Relaxed structures from a DFT study of Mo substituting for Si at the coincidence interface of tetragonal MoSi2(110) with β-Si3N4(0001)

They can include metastable forms and reference structures, such as a clean host or a free molecule. Learned potentials proposed many of the starting structures, and made any amorphous part.

A periodic cell (Mo19N32Si59), relaxed in r2SCAN with the first 23 atoms held:
110
Lattice="6.7653 3.9183 0 -6.7868 3.9183 0 -1.0811 -1.0037 25.6823" pbc="T T T"
Si 0.941 5.972 0.062
Si -1.413 4.756 0.24
Mo -3.772 3.502 0.374
Si 0.759 0.897 0.512
Mo 5.305 3.437 0.501
Si 3.086 4.744 0.546
Mo 0.748 3.453 0.586
N -0.237 2.461 22.421
N 4.633 2.502 22.407
N -4.623 2.764 22.398
Si 1.504 2.248 22.485
Si 3.913 4.116 22.478
Si 1.093 5.274 22.542
N 2.167 3.876 22.606
N -2.298 1.153 23.783
N 2.047 1.276 23.806
Si -4.085 3.576 23.821
Si -1.153 2.476 23.9
N -2.33 3.887 23.904
Si -1.728 5.633 23.895
N 0.05 5.395 23.954
Si -2.576 1.001 25.525
Si 1.743 1.267 25.553
Si -0.365 0.164 2.642
Si -4.867 2.793 2.636
Si 4.167 2.765 2.647
Si -2.625 4.088 2.558
Mo -2.613 1.491 2.722
Mo 1.911 1.467 2.715
Si -0.367 2.777 2.695
Si 1.91 4.085 2.692
Mo -0.358 5.394 2.694
Si 0.807 0.812 4.894
Si -1.467 2.119 4.935
Si 3.052 2.114 4.917
Mo -3.723 3.426 4.925
Mo 0.788 3.423 4.941
Mo 5.306 3.421 4.928
Si -1.462 4.734 4.889
Si 3.054 4.736 4.906
Si 0.775 6.029 4.904
Mo 1.94 1.457 7.148
Si -0.327 0.138 7.18
Mo -2.574 1.444 7.155
Si -4.84 2.757 7.164
Si -0.308 2.768 7.192
Si 4.203 2.76 7.164
Si -2.588 4.059 7.177
Si 1.922 4.063 7.201
Mo -0.326 5.373 7.158
Si 0.834 0.779 9.382
Si -1.411 2.112 9.433
Si 3.085 2.103 9.411
Mo -3.689 3.402 9.353
Mo 0.81 3.415 9.421
Mo 5.33 3.386 9.395
Si 3.071 4.716 9.43
Si -1.425 4.703 9.454
Si 0.812 6.008 9.525
Si -0.202 0.109 11.528
Mo 1.938 1.446 11.514
Mo -2.51 1.425 11.552
Si -2.622 4.019 11.601
Mo -0.346 5.382 11.727
Si 1.975 4.056 11.821
Si 4.16 2.614 11.916
Mo -0.408 2.664 12.245
Si -4.749 2.913 12.21
N 4.726 2.604 13.724
Si 4.032 4.299 13.82
Si 1.615 2.234 13.891
N 2.224 3.934 13.857
Si 0.988 5.244 13.945
N -4.811 2.759 13.973
N -0.139 2.565 14.094
N -2.401 3.908 15.144
Si -1.705 5.535 15.181
N -2.306 1.088 15.345
N 1.991 1.387 15.349
Si -1.316 2.533 15.347
Si -4.151 3.67 15.264
N 0.023 5.274 15.371
Si 1.436 2.278 16.746
N 4.631 2.472 16.669
N -4.651 2.843 16.727
N 2.147 3.902 16.694
Si 3.912 4.091 16.724
N -0.324 2.471 16.778
Si 1.083 5.321 16.756
Si -4.139 3.702 18.15
N -2.377 3.89 18.131
Si -1.663 5.515 18.122
N -2.348 1.009 18.169
N 1.921 1.402 18.172
Si -1.326 2.459 18.187
N 0.1 5.34 18.19
Si 1.441 2.264 19.611
N -0.322 2.439 19.605
N 4.652 2.457 19.571
N -4.64 2.843 19.581
N 2.151 3.886 19.627
Si 3.915 4.072 19.601
Si 1.099 5.315 19.628
N -2.34 1.019 21.02
N 1.955 1.388 21.026
Si -1.301 2.452 21.041
Si -4.117 3.685 21.008
Si -1.647 5.509 21.015
N -2.357 3.882 21.065
N 0.112 5.316 21.07

A periodic cell (Mo19N32Si59), relaxed in r2SCAN with the first 23 atoms held:
110
Lattice="6.7653 3.9183 0 -6.7868 3.9183 0 -1.0811 -1.0037 25.6823" pbc="T T T"
Si 0.941 5.972 0.062
Si -1.413 4.756 0.24
Mo -3.772 3.502 0.374
Si 0.759 0.897 0.512
Mo 5.305 3.437 0.501
Si 3.086 4.744 0.546
Mo 0.748 3.453 0.586
N -0.237 2.461 22.421
N 4.633 2.502 22.407
N -4.623 2.764 22.398
Si 1.504 2.248 22.485
Si 3.913 4.116 22.478
Si 1.093 5.274 22.542
N 2.167 3.876 22.606
N -2.298 1.153 23.783
N 2.047 1.276 23.806
Si -4.085 3.576 23.821
Si -1.153 2.476 23.9
N -2.33 3.887 23.904
Si -1.728 5.633 23.895
N 0.05 5.395 23.954
Si -2.576 1.001 25.525
Si 1.743 1.267 25.553
Si -0.364 0.16 2.642
Si -4.866 2.79 2.637
Si 4.168 2.761 2.647
Si -2.624 4.085 2.558
Mo -2.612 1.488 2.72
Mo 1.911 1.464 2.715
Si -0.367 2.772 2.692
Si 1.911 4.082 2.691
Mo -0.357 5.39 2.694
Si 0.808 0.804 4.893
Si -1.468 2.112 4.934
Si 3.054 2.106 4.917
Mo -3.722 3.419 4.922
Mo 0.79 3.415 4.941
Mo 5.307 3.415 4.926
Si -1.462 4.728 4.891
Si 3.055 4.73 4.903
Si 0.777 6.023 4.905
Mo 1.943 1.443 7.146
Si -0.322 0.124 7.181
Mo -2.573 1.438 7.158
Si -4.833 2.747 7.173
Si -0.308 2.755 7.181
Si 4.203 2.756 7.161
Si -2.586 4.051 7.179
Si 1.921 4.054 7.197
Mo -0.326 5.364 7.151
Si 0.822 0.776 9.394
Si -1.42 2.087 9.421
Si 3.086 2.083 9.402
Mo -3.685 3.389 9.376
Mo 0.814 3.4 9.386
Mo 5.333 3.368 9.39
Si -1.409 4.695 9.446
Si 3.056 4.685 9.433
Si 0.828 6.01 9.548
Mo -2.583 1.368 11.527
Mo 1.962 1.36 11.528
Si -0.31 0.195 11.558
Si -2.519 3.935 11.594
Mo -0.298 5.397 11.737
Si 1.977 3.956 11.832
Si 4.191 2.62 11.897
Si -0.423 2.656 12.224
Mo -4.809 2.83 12.216
N 4.708 2.564 13.728
Si 4.001 4.247 13.805
Si 1.537 2.132 13.873
N 2.182 3.84 13.856
N -0.182 2.472 13.971
Si 0.998 5.156 13.983
N -4.729 2.682 14.082
N -2.374 3.888 15.149
Si -1.703 5.522 15.182
N -2.327 1.068 15.317
Si -1.288 2.494 15.272
Si -4.103 3.67 15.342
N 1.984 1.351 15.361
N 0.029 5.278 15.386
Si 1.44 2.263 16.743
N -0.32 2.449 16.735
N 4.633 2.462 16.667
N 2.147 3.892 16.694
Si 3.913 4.083 16.712
N -4.632 2.83 16.775
Si 1.093 5.315 16.774
N -2.369 3.888 18.133
Si -1.659 5.512 18.123
N -2.341 1.004 18.156
N 1.927 1.4 18.178
Si -1.318 2.453 18.157
Si -4.129 3.702 18.181
N 0.104 5.336 18.198
Si 1.443 2.266 19.61
N -0.321 2.439 19.59
N 4.655 2.457 19.57
N -4.637 2.841 19.6
N 2.156 3.888 19.627
Si 3.921 4.074 19.595
Si 1.103 5.314 19.636
N -2.336 1.018 21.017
N 1.956 1.39 21.027
Si -1.297 2.453 21.033
Si -4.114 3.688 21.018
Si -1.646 5.51 21.016
N -2.354 3.883 21.066
N 0.112 5.314 21.073

A periodic cell (Mo19N32Si59), relaxed in r2SCAN with the first 23 atoms held:
110
Lattice="6.7653 3.9183 0 -6.7868 3.9183 0 -1.0811 -1.0037 25.6823" pbc="T T T"
Si 0.941 5.972 0.062
Si -1.413 4.756 0.24
Mo -3.772 3.502 0.374
Si 0.759 0.897 0.512
Mo 5.305 3.437 0.501
Si 3.086 4.744 0.546
Mo 0.748 3.453 0.586
N -0.237 2.461 22.421
N 4.633 2.502 22.407
N -4.623 2.764 22.398
Si 1.504 2.248 22.485
Si 3.913 4.116 22.478
Si 1.093 5.274 22.542
N 2.167 3.876 22.606
N -2.298 1.153 23.783
N 2.047 1.276 23.806
Si -4.085 3.576 23.821
Si -1.153 2.476 23.9
N -2.33 3.887 23.904
Si -1.728 5.633 23.895
N 0.05 5.395 23.954
Si -2.576 1.001 25.525
Si 1.743 1.267 25.553
Si -2.61 4.08 2.546
Si -0.349 0.153 2.635
Si -4.853 2.783 2.623
Si 4.181 2.753 2.639
Mo -2.596 1.483 2.708
Mo 1.927 1.458 2.703
Si -0.353 2.763 2.686
Si 1.927 4.074 2.682
Mo -0.343 5.385 2.676
Si 0.834 0.793 4.88
Si -1.441 2.097 4.918
Si 3.081 2.095 4.902
Mo -3.696 3.407 4.901
Mo 0.816 3.401 4.923
Mo 5.333 3.402 4.909
Si -1.438 4.712 4.863
Si 3.082 4.715 4.888
Si 0.802 6.01 4.879
Mo -2.538 1.415 7.131
Mo 1.98 1.427 7.122
Si -4.798 2.727 7.128
Mo -0.289 5.343 7.118
Si -0.282 0.114 7.162
Si -0.278 2.735 7.162
Si 4.237 2.731 7.154
Si -2.553 4.034 7.15
Si 1.967 4.029 7.173
Mo -3.642 3.354 9.314
Mo 0.861 3.357 9.349
Mo 5.395 3.361 9.348
Si 0.893 0.756 9.392
Si -1.382 2.054 9.409
Si 3.157 2.079 9.446
Si -1.396 4.663 9.392
Si 3.102 4.672 9.445
Si 0.874 5.974 9.39
Si -0.203 0.101 11.546
Mo 2.028 1.381 11.528
Mo -0.247 5.312 11.544
Mo -2.536 1.306 11.561
Si -2.551 3.93 11.56
Si 1.983 3.915 11.858
Si -0.399 2.641 12.136
Mo 4.429 2.575 12.218
Si -4.679 2.845 12.224
Si 1.44 2.171 13.869
N -0.305 2.453 13.91
N 1.973 3.931 13.862
Si 0.776 5.294 13.903
N -4.867 2.72 13.979
Si 3.723 4.316 13.962
N 4.38 2.651 14.101
N -2.484 3.91 15.166
N 1.883 1.369 15.341
Si -1.377 2.534 15.263
Si -4.234 3.662 15.267
N -2.445 1.138 15.39
N -0.092 5.315 15.399
Si -1.827 5.53 15.352
Si 1.37 2.273 16.734
N -0.389 2.472 16.719
N -4.721 2.844 16.738
N 2.076 3.904 16.699
N 4.546 2.481 16.802
Si 3.837 4.104 16.774
Si 1.011 5.327 16.757
Si -4.186 3.705 18.149
N -2.421 3.895 18.148
N -2.389 1.024 18.195
N 1.868 1.402 18.164
Si -1.365 2.469 18.162
N 0.059 5.331 18.215
Si -1.704 5.514 18.195
Si 1.415 2.266 19.605
N -0.347 2.448 19.585
N 4.63 2.463 19.624
N -4.668 2.845 19.587
N 2.133 3.885 19.634
Si 3.895 4.078 19.624
Si 1.081 5.312 19.633
N -2.348 1.027 21.03
N 1.939 1.388 21.021
Si -1.308 2.457 21.037
Si -4.129 3.687 21.006
Si -1.652 5.503 21.036
N -2.366 3.882 21.073
N 0.104 5.309 21.082

A periodic cell (Mo19N32Si59), relaxed in r2SCAN with the first 23 atoms held:
110
Lattice="6.7653 3.9183 0 -6.7868 3.9183 0 -1.0811 -1.0037 25.6823" pbc="T T T"
Si 0.941 5.972 0.062
Si -1.413 4.756 0.24
Mo -3.772 3.502 0.374
Si 0.759 0.897 0.512
Mo 5.305 3.437 0.501
Si 3.086 4.744 0.546
Mo 0.748 3.453 0.586
N -0.237 2.461 22.421
N 4.633 2.502 22.407
N -4.623 2.764 22.398
Si 1.504 2.248 22.485
Si 3.913 4.116 22.478
Si 1.093 5.274 22.542
N 2.167 3.876 22.606
N -2.298 1.153 23.783
N 2.047 1.276 23.806
Si -4.085 3.576 23.821
Si -1.153 2.476 23.9
N -2.33 3.887 23.904
Si -1.728 5.633 23.895
N 0.05 5.395 23.954
Si -2.576 1.001 25.525
Si 1.743 1.267 25.553
Si -0.365 0.159 2.642
Si -4.866 2.789 2.637
Si 4.168 2.76 2.646
Si -2.624 4.083 2.557
Mo -2.612 1.486 2.721
Mo 1.911 1.461 2.716
Si -0.366 2.771 2.691
Si 1.91 4.08 2.69
Mo -0.358 5.389 2.696
Si 0.808 0.803 4.895
Si -1.47 2.11 4.929
Si 3.051 2.105 4.917
Mo -3.722 3.417 4.929
Mo 0.788 3.415 4.939
Mo 5.306 3.413 4.933
Si -1.463 4.728 4.89
Si 3.053 4.729 4.897
Si 0.774 6.02 4.903
Si -0.322 0.127 7.186
Mo -2.573 1.436 7.155
Mo 1.939 1.446 7.155
Si -4.839 2.749 7.161
Si -0.311 2.752 7.162
Si 4.204 2.757 7.16
Si -2.591 4.052 7.182
Si 1.917 4.051 7.196
Mo -0.326 5.363 7.17
Si 0.83 0.77 9.414
Si -1.425 2.093 9.393
Si 3.095 2.085 9.412
Mo -3.676 3.397 9.362
Mo 0.815 3.397 9.409
Mo 5.338 3.391 9.404
Si 3.064 4.692 9.399
Si -1.439 4.709 9.459
Si 0.813 5.996 9.536
Mo -2.587 1.371 11.529
Mo 1.952 1.437 11.518
Si -0.267 0.165 11.583
Si -2.568 3.966 11.6
Mo -0.36 5.4 11.737
Mo 1.881 4.208 11.801
Si 4.147 2.577 11.937
Si -0.411 2.646 12.227
Si -4.713 2.975 12.299
N 4.747 2.571 13.732
Si 4.019 4.239 13.817
Si 1.539 2.189 13.884
N 2.211 3.872 13.936
N -0.188 2.485 13.978
N -4.806 2.778 14.037
Si 1.071 5.231 14.039
N -2.389 3.896 15.137
Si -1.699 5.52 15.19
N -2.322 1.074 15.321
Si -1.293 2.505 15.277
Si -4.136 3.691 15.311
N 1.99 1.388 15.361
N 0.031 5.259 15.389
Si 1.439 2.277 16.747
N -0.322 2.461 16.739
N 4.638 2.468 16.669
N 2.15 3.903 16.719
Si 3.915 4.089 16.717
N -4.644 2.841 16.755
Si 1.091 5.318 16.786
N -2.372 3.891 18.13
Si -1.663 5.516 18.126
N -2.34 1.009 18.16
N 1.925 1.404 18.178
Si -1.319 2.459 18.16
Si -4.134 3.706 18.168
N 0.099 5.34 18.204
Si 1.443 2.268 19.611
N -0.321 2.443 19.591
N 4.652 2.459 19.572
N -4.638 2.844 19.592
N 2.155 3.89 19.633
Si 3.92 4.077 19.598
Si 1.102 5.316 19.638
N -2.336 1.02 21.019
N 1.955 1.39 21.027
Si -1.298 2.454 21.034
Si -4.115 3.688 21.014
Si -1.647 5.511 21.016
N -2.355 3.884 21.065
N 0.111 5.317 21.074

A periodic cell (Mo19N32Si59), relaxed in r2SCAN with the first 23 atoms held:
110
Lattice="6.7653 3.9183 0 -6.7868 3.9183 0 -1.0811 -1.0037 25.6823" pbc="T T T"
Si 0.941 5.972 0.062
Si -1.413 4.756 0.24
Mo -3.772 3.502 0.374
Si 0.759 0.897 0.512
Mo 5.305 3.437 0.501
Si 3.086 4.744 0.546
Mo 0.748 3.453 0.586
N -0.237 2.461 22.421
N 4.633 2.502 22.407
N -4.623 2.764 22.398
Si 1.504 2.248 22.485
Si 3.913 4.116 22.478
Si 1.093 5.274 22.542
N 2.167 3.876 22.606
N -2.298 1.153 23.783
N 2.047 1.276 23.806
Si -4.085 3.576 23.821
Si -1.153 2.476 23.9
N -2.33 3.887 23.904
Si -1.728 5.633 23.895
N 0.05 5.395 23.954
Si -2.576 1.001 25.525
Si 1.743 1.267 25.553
Si -4.87 2.8 2.649
Si -2.629 4.094 2.567
Si -0.369 0.169 2.651
Mo -2.617 1.496 2.734
Mo 1.906 1.473 2.729
Si -0.369 2.784 2.704
Si 4.165 2.773 2.662
Si 1.905 4.091 2.7
Mo -0.361 5.399 2.711
Si 0.8 0.823 4.913
Si 3.047 2.126 4.94
Mo -3.728 3.438 4.948
Si -1.468 4.748 4.909
Si 3.049 4.75 4.921
Si 0.768 6.042 4.926
Si -1.475 2.131 4.953
Mo 0.782 3.435 4.963
Mo 5.3 3.434 4.954
Si -0.335 0.151 7.22
Mo -2.583 1.462 7.191
Mo 1.93 1.474 7.173
Si -4.848 2.776 7.197
Si -0.315 2.783 7.208
Si 4.203 2.784 7.204
Si -2.596 4.081 7.199
Si 1.915 4.079 7.219
Mo -0.334 5.392 7.193
Si 0.782 0.784 9.45
Si -1.429 2.113 9.443
Si 3.073 2.115 9.396
Mo -3.694 3.44 9.385
Mo 0.816 3.417 9.434
Mo 5.331 3.406 9.481
Si -1.414 4.716 9.483
Si 3.044 4.746 9.462
Si 0.8 6.051 9.598
Mo 1.899 1.392 11.541
Mo -2.546 1.407 11.562
Si -2.619 3.993 11.63
Si 4.206 2.657 11.804
Si 1.979 4.01 11.818
Mo -0.328 5.387 11.769
Si -0.454 2.837 12.142
Si -4.687 2.807 12.154
Mo -0.208 0.311 12.473
N 4.806 2.625 13.725
Si 3.953 4.24 13.815
Si 1.557 2.174 13.867
N -0.223 2.268 13.899
N 2.152 3.887 13.854
Si 0.956 5.233 13.931
N -4.9 2.798 13.952
N -2.394 3.874 15.08
Si -4.154 3.66 15.249
Si -1.695 5.508 15.178
N -2.381 1.064 15.326
N 2.014 1.383 15.34
Si -1.324 2.461 15.254
N 0.019 5.211 15.373
Si 1.435 2.255 16.731
N -0.333 2.425 16.703
N 4.635 2.451 16.659
N -4.657 2.827 16.711
N 2.138 3.877 16.701
Si 3.897 4.065 16.719
Si 1.083 5.295 16.754
Si -1.324 2.44 18.142
Si -4.14 3.687 18.138
N -2.376 3.873 18.101
Si -1.662 5.498 18.117
N -2.347 0.992 18.152
N 1.916 1.385 18.162
N 0.101 5.322 18.186
Si 1.44 2.254 19.601
N -0.325 2.431 19.575
N 4.652 2.446 19.563
N -4.638 2.833 19.575
N 2.153 3.876 19.622
Si 3.918 4.064 19.596
Si 1.101 5.305 19.626
N -2.336 1.013 21.012
N 1.95 1.384 21.021
Si -1.296 2.449 21.028
Si -4.118 3.68 21.005
Si -1.647 5.506 21.015
N -2.355 3.878 21.054
N 0.113 5.312 21.067

A periodic cell (Mo19N32Si59), relaxed in r2SCAN with the first 23 atoms held:
110
Lattice="6.7653 3.9183 0 -6.7868 3.9183 0 -1.0811 -1.0037 25.6823" pbc="T T T"
Si 0.941 5.972 0.062
Si -1.413 4.756 0.24
Mo -3.772 3.502 0.374
Si 0.759 0.897 0.512
Mo 5.305 3.437 0.501
Si 3.086 4.744 0.546
Mo 0.748 3.453 0.586
N -0.237 2.461 22.421
N 4.633 2.502 22.407
N -4.623 2.764 22.398
Si 1.504 2.248 22.485
Si 3.913 4.116 22.478
Si 1.093 5.274 22.542
N 2.167 3.876 22.606
N -2.298 1.153 23.783
N 2.047 1.276 23.806
Si -4.085 3.576 23.821
Si -1.153 2.476 23.9
N -2.33 3.887 23.904
Si -1.728 5.633 23.895
N 0.05 5.395 23.954
Si -2.576 1.001 25.525
Si 1.743 1.267 25.553
Si -0.377 0.189 2.644
Si -4.878 2.819 2.645
Si -2.635 4.112 2.562
Mo -2.624 1.516 2.727
Mo 1.901 1.492 2.718
Si -0.379 2.804 2.699
Si 4.157 2.792 2.653
Si 1.897 4.112 2.695
Mo -0.368 5.418 2.704
Si 0.787 0.858 4.891
Si -1.489 2.167 4.948
Si 3.034 2.16 4.921
Mo -3.742 3.471 4.941
Mo 5.286 3.47 4.933
Si -1.483 4.78 4.899
Si 3.034 4.787 4.912
Si 0.756 6.074 4.924
Mo 0.769 3.468 4.953
Si -0.342 0.206 7.163
Mo -2.602 1.513 7.181
Mo 1.91 1.521 7.151
Si -4.857 2.825 7.202
Si -0.346 2.839 7.209
Si 4.187 2.829 7.159
Si -2.614 4.123 7.212
Si 1.894 4.131 7.207
Mo -0.354 5.44 7.173
Si 3.036 2.166 9.324
Si 0.785 0.873 9.4
Mo -3.726 3.487 9.414
Mo 0.781 3.501 9.412
Mo 5.324 3.472 9.382
Si -1.467 2.188 9.494
Si 3.02 4.819 9.467
Si 0.773 6.082 9.495
Si -1.479 4.743 9.577
Si 4.088 2.834 11.409
Mo 1.984 1.493 11.493
Si -0.27 0.28 11.582
Mo -2.595 1.446 11.6
Si 1.895 4.056 11.822
Mo -0.421 5.487 11.771
Si -0.495 2.731 12.222
Si -4.703 2.934 12.207
Mo -2.599 4.428 12.575
N 2.185 3.845 13.818
Si 4.028 4.06 13.762
N -2.078 6.266 13.8
Si 1.541 2.14 13.851
N -0.166 2.441 13.954
N -4.881 2.723 13.988
Si 0.987 5.186 13.955
N -2.418 3.804 14.968
Si -1.295 2.375 15.222
N -2.286 0.921 15.276
N 1.98 1.33 15.339
Si -4.206 3.609 15.267
Si -1.666 5.44 15.265
N 0.044 5.17 15.405
Si 1.426 2.216 16.724
N -0.344 2.392 16.705
N -4.64 2.78 16.737
N 2.158 3.829 16.695
Si 3.923 4.005 16.703
N -2.149 6.299 16.709
Si 1.105 5.243 16.776
N -2.341 0.95 18.139
Si -1.323 2.399 18.139
N -2.371 3.837 18.093
N 1.911 1.355 18.163
Si -4.136 3.661 18.15
N 0.115 5.283 18.204
Si -1.647 5.456 18.155
Si 1.44 2.233 19.599
N -0.325 2.409 19.573
N 4.659 2.422 19.578
N -4.631 2.814 19.587
N 2.159 3.854 19.624
Si 3.923 4.04 19.593
Si 1.112 5.283 19.64
N -2.335 1.002 21.006
N 1.951 1.374 21.023
Si -1.294 2.437 21.027
Si -4.115 3.674 21.009
Si -1.643 5.494 21.029
N -2.352 3.868 21.054
N 0.116 5.3 21.073

A slab (Mo19N32Si59), relaxed in r2SCAN with the first 23 atoms held:
110
Lattice="6.7653 3.9183 0 -6.7868 3.9183 0 0 0 36.77" pbc="T T F"
N -0.237 2.461 15.292
N -4.623 2.764 15.269
Si 3.913 4.116 15.349
N -2.154 6.42 15.278
Si 1.504 2.248 15.356
Si 1.093 5.274 15.412
N 2.167 3.876 15.477
N 2.047 1.276 16.677
Si -4.085 3.576 16.692
N 4.467 5.071 16.654
Si -1.153 2.476 16.771
N -2.33 3.887 16.775
N 0.05 5.395 16.824
Si -1.728 5.633 16.766
Si 1.743 1.267 18.424
Si 4.189 4.919 18.395
Si -0.14 4.968 18.615
Si -2.494 3.752 18.793
Mo 1.912 6.416 18.927
Mo -0.333 2.449 19.139
Si 2.005 3.74 19.099
Si 6.443 3.812 19.066
Mo -2.563 6.351 19.054
N 2.169 3.866 6.498
N -0.301 2.463 6.699
N -4.592 2.795 6.699
N -2.16 6.348 6.703
Si 1.283 2.416 6.935
Si 3.869 3.821 6.936
Si 1.354 5.358 6.942
Si -1.312 2.446 8.045
Si -4.104 3.682 8.044
Si -1.638 5.479 8.048
N 1.977 1.416 8.137
N -2.352 3.869 8.073
N 4.381 4.925 8.137
N 0.143 5.255 8.146
N 2.169 3.866 9.544
Si 1.425 2.24 9.604
N -0.336 2.396 9.563
N -4.634 2.862 9.563
Si 3.951 4.034 9.604
Si 1.13 5.324 9.614
N -2.08 6.352 9.566
N 1.94 1.386 11.025
Si -1.308 2.441 11.001
Si -4.111 3.687 10.997
N -2.352 3.87 11.017
N 4.431 4.91 11.022
N 0.136 5.306 11.041
Si -1.631 5.486 11.004
N -0.31 2.424 12.444
N -4.625 2.834 12.44
N -2.109 6.363 12.444
Si 1.453 2.251 12.467
N 2.172 3.87 12.489
Si 3.936 4.058 12.466
Si 1.123 5.301 12.49
N 1.958 1.383 13.893
Si -1.289 2.448 13.892
Si -4.109 3.679 13.871
N -2.347 3.876 13.938
N 4.435 4.931 13.885
N 0.124 5.307 13.933
Si -1.637 5.502 13.889
Si -3.726 3.095 21.124
Si 5.298 3.09 21.208
Si -3.717 5.695 21.21
Si 0.8 5.722 21.201
Mo 0.809 0.473 21.288
Si -1.464 1.789 21.255
Si 0.808 3.095 21.255
Mo -1.459 4.402 21.27
Mo 3.05 4.417 21.293
Si 1.937 1.134 23.498
Mo -0.324 2.441 23.524
Mo 4.192 2.444 23.519
Si -2.574 3.756 23.454
Si 1.945 3.759 23.473
Si 6.461 3.754 23.467
Si -0.341 5.051 23.479
Si 4.183 5.055 23.509
Mo 1.929 6.365 23.511
Si -3.714 3.095 25.744
Mo 0.812 0.488 25.762
Si -1.439 1.796 25.769
Si 3.077 1.795 25.758
Si 0.798 3.092 25.752
Si 5.322 3.093 25.753
Mo -1.452 4.4 25.758
Mo 3.065 4.404 25.762
Si 0.808 5.712 25.751
Si 1.941 1.124 28.023
Mo 4.186 2.448 27.988
Si 1.933 3.748 28.03
Si -2.586 3.753 28.049
Si -0.339 5.06 28.02
Mo 1.926 6.348 27.985
Mo -0.333 2.435 28.052
Si 6.453 3.744 28.052
Si 4.181 5.05 28.052
Mo 0.807 0.474 30.175
Mo -1.467 4.398 30.174
Mo 3.047 4.394 30.189
Si 3.083 1.788 30.265
Si 0.805 5.72 30.262
Si -3.741 3.074 30.351
Si 0.782 3.081 30.39
Si 5.29 3.077 30.356
Mo -1.444 1.789 30.457

A slab (Mo19N32Si59), relaxed in r2SCAN with the first 23 atoms held:
110
Lattice="6.7653 3.9183 0 -6.7868 3.9183 0 0 0 36.77" pbc="T T F"
N -0.237 2.461 15.292
N -4.623 2.764 15.269
Si 3.913 4.116 15.349
N -2.154 6.42 15.278
Si 1.504 2.248 15.356
Si 1.093 5.274 15.412
N 2.167 3.876 15.477
N 2.047 1.276 16.677
Si -4.085 3.576 16.692
N 4.467 5.071 16.654
Si -1.153 2.476 16.771
N -2.33 3.887 16.775
N 0.05 5.395 16.824
Si -1.728 5.633 16.766
Si 1.743 1.267 18.424
Si 4.189 4.919 18.395
Si -0.14 4.968 18.615
Si -2.494 3.752 18.793
Mo 1.912 6.416 18.927
Mo -0.333 2.449 19.139
Si 2.005 3.74 19.099
Si 6.443 3.812 19.066
Mo -2.563 6.351 19.054
N 2.17 3.866 6.499
N -0.301 2.463 6.7
N -4.592 2.794 6.7
N -2.16 6.348 6.704
Si 1.283 2.416 6.936
Si 3.869 3.821 6.937
Si 1.354 5.357 6.943
Si -1.312 2.446 8.046
Si -4.104 3.681 8.045
Si -1.638 5.479 8.049
N 1.977 1.416 8.138
N -2.352 3.868 8.074
N 4.381 4.925 8.138
N 0.143 5.255 8.147
N 2.169 3.866 9.544
Si 1.424 2.24 9.605
N -0.336 2.396 9.564
N -4.633 2.862 9.564
Si 3.951 4.034 9.605
Si 1.13 5.324 9.615
N -2.081 6.352 9.567
N 1.94 1.386 11.025
Si -1.308 2.441 11.002
Si -4.11 3.686 10.998
N -2.352 3.87 11.018
N 4.431 4.909 11.023
N 0.135 5.306 11.041
Si -1.632 5.486 11.005
N -0.31 2.424 12.444
N -4.625 2.833 12.441
N -2.109 6.363 12.445
Si 1.453 2.251 12.467
N 2.172 3.87 12.489
Si 3.936 4.058 12.466
Si 1.123 5.3 12.491
N 1.958 1.383 13.893
Si -1.289 2.448 13.892
Si -4.109 3.679 13.872
N -2.347 3.876 13.938
N 4.435 4.931 13.885
N 0.124 5.307 13.933
Si -1.637 5.502 13.889
Si -3.728 3.094 21.124
Si 5.296 3.089 21.207
Si -3.718 5.694 21.207
Si 0.798 5.722 21.199
Mo 0.807 0.473 21.292
Si -1.466 1.788 21.253
Si 0.805 3.095 21.255
Mo -1.461 4.4 21.276
Mo 3.048 4.416 21.297
Si -2.579 3.759 23.45
Si 1.935 1.135 23.494
Mo -0.324 2.442 23.536
Mo 4.189 2.447 23.521
Si 1.942 3.758 23.476
Si 6.461 3.751 23.463
Si -0.342 5.05 23.475
Si 4.178 5.054 23.508
Mo 1.929 6.363 23.513
Si -3.711 3.1 25.734
Si 5.327 3.095 25.741
Si 0.806 5.7 25.748
Mo 0.81 0.473 25.761
Si -1.438 1.797 25.766
Si 3.064 1.802 25.756
Si 0.803 3.097 25.768
Mo -1.468 4.407 25.758
Mo 3.065 4.405 25.78
Mo -0.332 2.437 28.047
Mo 4.215 2.447 28.002
Si -4.856 5.02 28.023
Si -0.367 5.065 28.021
Si 4.192 5.057 28.026
Mo 1.94 6.377 27.999
Si -2.579 3.767 28.051
Si -0.318 7.663 28.051
Mo 1.919 3.745 28.276
Mo -5.953 4.374 30.192
Mo -1.468 4.432 30.193
Si -1.428 1.812 30.296
Si 3.066 1.825 30.322
Si -3.732 3.12 30.323
Mo 3.073 4.41 30.279
Si 0.826 5.702 30.321
Si -1.445 6.97 30.322
Si 0.717 3.031 30.546
